Relaxed structures from a DFT study of MoCl5 adsorbed on a free monolayer of MoS2

They can include metastable forms and reference structures, such as a clean host or a free molecule. Learned potentials proposed many of the starting structures, and made any amorphous part.

A slab (Cl5Mo17S32, net moment 1 μB), relaxed in r2SCAN+rVV10 with the first atom held:
54
Lattice="12.6927 0 0 -6.3464 10.9922 0 0 0 24" pbc="T T F"
S 1.587 0.916 5
S 4.758 0.916 4.999
S 7.933 0.918 4.997
S 11.105 0.918 4.997
S -0.002 3.666 4.997
S 3.172 3.664 4.996
S 6.346 3.667 4.996
S 9.519 3.666 5
S -1.589 6.415 5.001
S 1.584 6.415 4.997
S 4.76 6.416 4.996
S 7.933 6.415 5.001
S -3.174 9.162 5.003
S -0.002 9.162 5
S 3.172 9.163 4.997
S 6.347 9.162 5
Mo 4.758 4.583 6.55
Mo 0 1.834 6.553
Mo 3.173 1.834 6.554
Mo 6.345 1.834 6.551
Mo 9.519 1.833 6.555
Mo -1.587 4.582 6.555
Mo 1.587 4.583 6.551
Mo 7.932 4.582 6.554
Mo -3.174 7.33 6.558
Mo -0.001 7.33 6.556
Mo 3.172 7.33 6.551
Mo 6.346 7.33 6.555
Mo -4.761 10.078 6.557
Mo -1.587 10.078 6.557
Mo 1.586 10.078 6.553
Mo 4.759 10.078 6.554
S 1.585 0.919 8.111
S 4.76 0.92 8.111
S 7.93 0.916 8.104
S 11.107 0.916 8.105
S 0.002 3.667 8.105
S 3.173 3.668 8.107
S 6.342 3.668 8.103
S 9.518 3.667 8.11
S -1.587 6.413 8.113
S 1.587 6.414 8.108
S 4.758 6.414 8.108
S 7.931 6.413 8.112
S -3.174 9.162 8.113
S 0.001 9.162 8.112
S 3.172 9.16 8.107
S 6.344 9.162 8.112
Cl 9.494 0.127 11.173
Cl -1.331 2.727 11.212
Cl 7.601 2.713 11.201
Mo 9.479 2.164 12.28
Cl 9.471 4.214 13.337
Cl 9.466 1.109 14.242

A slab (Cl5Mo17S32, net moment 1 μB), relaxed in r2SCAN+rVV10 with the first atom held:
54
Lattice="12.6927 0 0 -6.3464 10.9922 0 0 0 24" pbc="T T F"
S 1.587 0.916 5
S 4.761 0.916 5.004
S 7.932 0.916 5.006
S 11.103 0.915 5.001
S -0.001 3.667 5
S 3.175 3.666 5
S 6.347 3.665 5.005
S 9.518 3.665 5.004
S -1.587 6.415 5.006
S 1.586 6.415 5.004
S 4.76 6.414 5.005
S 7.934 6.413 5.006
S -3.173 9.16 5.006
S -0.001 9.161 5.008
S 3.172 9.161 5.006
S 6.346 9.16 5.004
Mo -0.002 1.833 6.553
Mo 3.174 1.834 6.556
Mo 6.346 1.833 6.561
Mo 9.519 1.833 6.559
Mo -1.588 4.581 6.558
Mo 1.588 4.581 6.556
Mo 4.76 4.581 6.559
Mo 7.933 4.581 6.561
Mo -3.173 7.329 6.563
Mo 0 7.328 6.562
Mo 3.173 7.329 6.561
Mo 6.346 7.329 6.56
Mo -4.761 10.076 6.559
Mo -1.588 10.077 6.562
Mo 1.586 10.077 6.562
Mo 4.76 10.077 6.559
S 1.586 0.92 8.105
S 4.758 0.919 8.116
S 7.933 0.918 8.117
S 11.106 0.917 8.112
S 0.002 3.665 8.105
S 3.173 3.665 8.113
S 6.345 3.665 8.116
S 9.519 3.665 8.116
S -1.587 6.411 8.118
S 1.587 6.411 8.116
S 4.759 6.412 8.116
S 7.932 6.413 8.117
S -3.175 9.163 8.118
S -0.001 9.161 8.118
S 3.174 9.161 8.117
S 6.346 9.161 8.115
Cl 0.251 0.118 11.349
Cl 2.925 1.671 11.348
Cl -1.298 2.79 11.344
Cl 1.376 4.344 11.356
Mo 0.813 2.23 12.004
Cl 0.809 2.225 14.19

A slab (Cl5Mo17S32, net moment 1 μB), relaxed in r2SCAN+rVV10 with the first atom held:
54
Lattice="12.6927 0 0 -6.3464 10.9922 0 0 0 24" pbc="T T F"
S 1.59 0.92 5
S 4.764 0.919 4.999
S 7.937 0.92 5
S 11.11 0.92 5.001
S 0.003 3.667 4.999
S 3.177 3.666 4.998
S 6.35 3.666 4.998
S 9.525 3.667 4.999
S -1.583 6.415 4.998
S 1.59 6.415 4.996
S 4.764 6.415 4.996
S 7.937 6.415 4.996
S -3.17 9.165 4.998
S 0.004 9.164 4.999
S 3.178 9.165 4.999
S 6.35 9.165 4.999
Mo 0.004 1.836 6.556
Mo 3.177 1.835 6.555
Mo 6.35 1.835 6.555
Mo 9.524 1.836 6.555
Mo -1.583 4.584 6.555
Mo 1.59 4.583 6.553
Mo 4.764 4.583 6.553
Mo 7.937 4.582 6.552
Mo -3.17 7.332 6.553
Mo 0.004 7.332 6.553
Mo 3.178 7.332 6.551
Mo 6.35 7.332 6.551
Mo -4.756 10.08 6.554
Mo -1.582 10.08 6.554
Mo 1.591 10.08 6.555
Mo 4.764 10.08 6.556
S 1.591 0.92 8.111
S 4.764 0.919 8.11
S 7.937 0.92 8.111
S 11.11 0.92 8.111
S 0.004 3.669 8.111
S 3.177 3.668 8.109
S 6.35 3.668 8.109
S 9.523 3.669 8.11
S -1.583 6.417 8.107
S 1.593 6.415 8.104
S 4.764 6.416 8.107
S 7.935 6.414 8.104
S -3.169 9.164 8.108
S 0.004 9.164 8.109
S 3.177 9.162 8.11
S 6.351 9.162 8.11
Cl -1.632 4.725 11.309
Cl -3.475 7.338 11.261
Cl 0.296 7.276 11.258
Mo -1.598 6.797 12.344
Cl -1.561 8.896 13.3
Cl -1.609 5.83 14.348
